Relaxed point defects in MgHf5N5 (C2/m)

Each is one defect in a periodic cell, named by the atoms that it adds and removes. Nearby atoms may have rearranged, and its site needn't be the most stable one. Unless it was free, the lattice is the bulk crystal's, which may come from another functional.

One N vacancy (Hf30Mg6N29), relaxed in r2SCAN:
65
Lattice="-3.0052 6.7043 -6.0355 -6.0104 0 -12.0711 -10.1094 0 0.0098" pbc="T T T"
Hf -15.118 4.52 -15.09
N -12.075 2.243 -14.074
N -7.01 4.467 -14.052
Hf -7.025 2.251 -14.045
Hf -12.089 4.471 -14.034
N -9.026 2.237 -13.054
Hf -9.02 4.482 -13.064
Hf -14.08 2.232 -13.038
N -14.092 4.474 -13.048
Mg -11.052 2.244 -12.072
N -6.004 2.235 -12.057
N -11.071 4.465 -12.062
Mg -6.013 4.476 -12.071
Hf -13.019 0 -11.149
N -8.022 0 -11.068
N -13.093 2.218 -11.087
Hf -8.042 2.228 -11.088
Hf -13.11 4.454 -11.08
N -8.056 4.466 -11.079
Hf -10.027 0 -10.085
N -10.059 2.235 -10.068
Hf -15.108 2.258 -10.082
N -15.115 4.477 -10.068
Hf -10.058 4.463 -10.101
Hf -12.112 2.184 -9.054
Hf -7.076 0 -9.012
Hf -7.037 4.47 -9.046
N -9.08 0 -8.006
Hf -4.06 0 -8.002
Hf -9.084 2.233 -7.999
N -4.005 2.237 -8.017
N -9.069 4.461 -8.038
Hf -4.019 4.454 -8.01
Hf -11.075 0 -6.999
N -6.066 0 -6.994
N -11.086 2.23 -7.013
Hf -6.015 2.222 -7.029
Hf -11.075 4.472 -7.002
N -6.021 4.467 -7.018
Mg -8.069 0 -6.017
N -3.019 0 -6.021
N -8.065 2.24 -6.027
Mg -3.008 2.229 -6.036
Mg -8.047 4.46 -6.037
N -2.998 4.469 -6.021
Hf -5.06 0 -5.065
N -10.088 4.486 -5.051
Hf -5.037 4.476 -5.052
N -10.103 0 -5.034
N -5.051 2.238 -5.043
Hf -10.104 2.25 -5.044
Hf -7.053 2.242 -4.066
Hf -12.088 0 -4.046
N -7.063 0 -4.034
N -12.11 2.228 -4.032
Hf -12.103 4.447 -4.046
N -7.054 4.469 -4.032
Hf -9.084 0 -3.003
Hf -4.032 2.234 -3.01
Hf -6.067 0 -1.992
N -1.002 0 -1.998
N -8.055 0 -0.999
Hf -3.004 0 -0.967
Mg -10.111 0 -0.016
N -5.041 0 -0.009
